Relaxed structures from a DFT study of an adlayer of NO on Mo/N-terminated β-Mo2N(001)

They can include metastable forms and reference structures, such as a clean host or a free molecule. Learned potentials proposed many of the starting structures, and made any amorphous part.

A slab (Mo72N54O18), relaxed in rev-vdW-DF2 with the first 72 atoms held:
144
Lattice="12.0037 0 0 -3.0009 9.0027 0 0 0 27.5" pbc="T T F"
Mo 1.511 1.5 6
Mo 7.512 1.5 6
Mo -1.49 4.501 6
Mo 4.511 4.501 6
Mo 1.51 7.502 6
Mo 7.512 7.502 6
N 0.01 0 6.094
N 6.012 0 6.094
N 3.011 3.001 6.094
N 9.013 3.001 6.094
N 0.01 6.002 6.094
N 6.012 6.002 6.094
Mo 4.511 1.5 6.189
Mo 10.513 1.5 6.189
Mo 1.511 4.501 6.189
Mo 7.512 4.501 6.189
Mo -1.49 7.502 6.189
Mo 4.511 7.502 6.189
Mo 3.011 0 7.997
Mo 9.013 0 7.997
Mo 0.01 3.001 7.997
Mo 6.012 3.001 7.997
Mo 3.011 6.002 7.997
Mo 9.013 6.002 7.997
N 1.511 1.5 8.091
N 7.512 1.5 8.091
N -1.49 4.501 8.091
N 4.511 4.501 8.091
N 1.51 7.502 8.091
N 7.512 7.502 8.091
Mo 0.01 0 8.185
Mo 6.012 0 8.185
Mo 3.011 3.001 8.185
Mo 9.013 3.001 8.185
Mo 0.01 6.002 8.185
Mo 6.012 6.002 8.185
Mo 4.511 1.5 9.993
Mo 10.513 1.5 9.993
Mo 1.511 4.501 9.993
Mo 7.512 4.501 9.993
Mo -1.49 7.502 9.993
Mo 4.511 7.502 9.993
N 3.011 0 10.088
N 9.013 0 10.088
N 0.01 3.001 10.088
N 6.012 3.001 10.088
N 3.011 6.002 10.088
N 9.013 6.002 10.088
Mo 1.511 1.5 10.182
Mo 7.512 1.5 10.182
Mo -1.49 4.501 10.182
Mo 4.511 4.501 10.182
Mo 1.51 7.502 10.182
Mo 7.512 7.502 10.182
Mo 0.01 0 11.99
Mo 6.012 0 11.99
Mo 3.011 3.001 11.99
Mo 9.013 3.001 11.99
Mo 0.01 6.002 11.99
Mo 6.012 6.002 11.99
N 4.511 1.5 12.084
N 10.513 1.5 12.084
N 1.511 4.501 12.084
N 7.512 4.501 12.084
N -1.49 7.502 12.084
N 4.511 7.502 12.084
Mo 3.011 0 12.178
Mo 9.013 0 12.178
Mo 0.01 3.001 12.178
Mo 6.012 3.001 12.178
Mo 3.011 6.002 12.178
Mo 9.013 6.002 12.178
Mo 1.526 1.502 13.885
Mo 7.54 1.503 13.935
Mo 1.482 7.539 13.939
Mo 7.5 7.523 13.88
Mo 4.494 4.467 13.96
N 0.018 6.061 14.019
N 6.028 0.015 14.112
N 2.973 3.011 14.092
Mo 7.368 4.522 14.1
Mo 4.57 7.489 14.089
N -2.968 8.979 14.084
Mo 4.523 1.497 14.153
Mo 10.521 1.482 14.194
N 9.012 3.12 14.183
Mo 1.346 4.514 14.17
N 5.984 6.014 14.162
Mo 10.447 4.609 14.314
Mo -1.534 7.377 14.333
N 1.5 1.439 15.911
N 7.448 1.478 15.902
N -1.816 5.949 15.854
N 7.557 7.634 15.899
Mo 9.094 0.014 15.953
N 4.361 4.485 16.014
N 1.486 7.611 16.016
Mo 3.008 0.045 16.143
Mo 5.942 2.943 16.061
N 1.405 3.832 16.076
O 1.223 5.207 16.213
Mo 3.024 6.231 16.233
Mo -0.007 0.025 16.303
N 7.32 4.815 16.265
N 4.37 7.763 16.258
Mo 9.274 2.549 16.397
Mo 5.864 0.161 16.507
Mo 3.156 2.823 16.489
Mo -0.021 2.631 16.78
O 7.708 3.683 17.062
Mo 5.656 5.667 17.102
Mo 8.509 6.375 17.174
Mo -0.233 6.419 17.324
O 5.274 7.645 17.385
N 8.999 1.044 17.744
N 5.51 2.459 17.851
N 3.01 0.423 17.962
N 10.218 2.999 18.022
N 11.727 0.352 18.115
N 3.13 6.057 18.068
N 5.991 0.001 18.287
N 3.126 3.112 18.261
N -1.808 7.248 18.299
N 0.555 2.72 18.52
N 7.378 6.984 18.596
N 5.644 5.084 18.771
N -0.42 5.206 18.75
N 8.773 5.308 18.8
N 0.753 7.063 18.779
O 8.957 0.811 18.913
O 5.581 2.409 19.024
O 2.947 0.604 19.123
O 10.052 2.954 19.215
O 3.148 6.007 19.248
O 11.565 0.398 19.281
O 3.211 3.278 19.427
O -1.861 7.574 19.461
O 3.131 8.944 19.457
O 0.627 2.637 19.683
O 7.087 7.221 19.701
O 5.621 4.87 19.93
O -0.474 4.997 19.903
O 8.673 5.158 19.944
O 0.946 7.287 19.905
